Relaxed structures: Pm-3m VIr3(111) on Fm-3m Al(111)

1 cell of VIr3(111) on 4 of Al(111), with [01-1] along [10-1]; the film is strained by +4.7% and +4.7% in the plane and −1.8% along its normal. The learned potential PET-MAD placed the film on the substrate, for up to three pairs of terminations. DFT then relaxed up to 6 Å on each side of the interface, with the rest of the substrate held and the rest of the film rigid, and the same atoms of each slab alone.

The interface (24 Al, 18 Ir and 6 V atoms), relaxed in r2SCAN+rVV10:
48
Lattice="5.6254 0 0 -2.8127 4.8717 0 0 0 38.4" pbc="T T F"
Al 1.405 0.803 7.124
Al 4.217 0.803 7.124
Al -0.002 3.239 7.124
Al 2.811 3.239 7.124
Al 0.002 1.62 9.442
Al 2.814 1.62 9.442
Al -1.405 4.056 9.442
Al 1.408 4.056 9.442
Al 0 0 11.739
Al 2.813 0 11.739
Al -1.406 2.436 11.739
Al 1.406 2.436 11.739
Al 1.406 0.812 14.035
Al 4.219 0.812 14.035
Al 0 3.248 14.035
Al 2.813 3.248 14.035
Al -0.004 1.625 16.341
Al 2.802 1.623 16.33
Al -1.412 4.069 16.331
Al 1.391 4.069 16.335
Al 1.416 2.456 18.634
Al 4.187 2.453 18.633
Al 2.799 4.853 18.641
Al 2.798 0.008 18.654
Ir 1.399 0.818 20.614
Ir 4.194 0.817 20.614
Ir -0.015 3.263 20.609
V 2.796 3.248 20.837
V -0.017 4.859 22.729
Ir 5.614 0.013 22.78
Ir -1.404 2.451 22.789
Ir 1.385 2.451 22.786
Ir 2.805 1.628 24.936
Ir -1.423 4.08 24.937
Ir 1.403 4.082 24.94
V -0.022 1.581 25.037
V 2.808 3.256 27.027
Ir 1.382 0.823 27.086
Ir 4.216 0.82 27.088
Ir -0.014 3.241 27.086
Ir 1.397 2.443 29.256
Ir 4.202 2.448 29.255
V -0.019 4.851 29.328
Ir 2.799 4.867 29.254
V -0.005 1.627 31.243
Ir 2.805 1.553 31.326
Ir -1.361 4.099 31.331
Ir 1.331 4.095 31.332

The strained slab of Pm-3m VIr3(111) alone (18 Ir and 6 V atoms), relaxed in r2SCAN+rVV10:
24
Lattice="5.6254 0 0 -2.8127 4.8717 0 0 0 24" pbc="T T F"
Ir 1.482 0.791 6.718
Ir 4.143 0.799 6.712
Ir -0.005 3.319 6.713
V 2.805 3.207 6.776
V 0.025 4.854 8.688
Ir -1.414 2.453 8.774
Ir 1.41 2.461 8.775
Ir 2.805 4.863 8.768
Ir 2.809 1.638 10.94
Ir -1.429 4.072 10.936
Ir 1.418 4.071 10.938
V -0.006 1.565 10.994
V 2.82 3.25 13.019
Ir 1.394 0.816 13.078
Ir 4.228 0.814 13.08
Ir -0.001 3.235 13.077
Ir 1.409 2.436 15.247
Ir 4.214 2.442 15.246
Ir 2.811 4.861 15.246
V -0.007 4.845 15.32
V 0.007 1.621 17.235
Ir 2.817 1.546 17.318
Ir -1.348 4.092 17.322
Ir 1.343 4.089 17.324
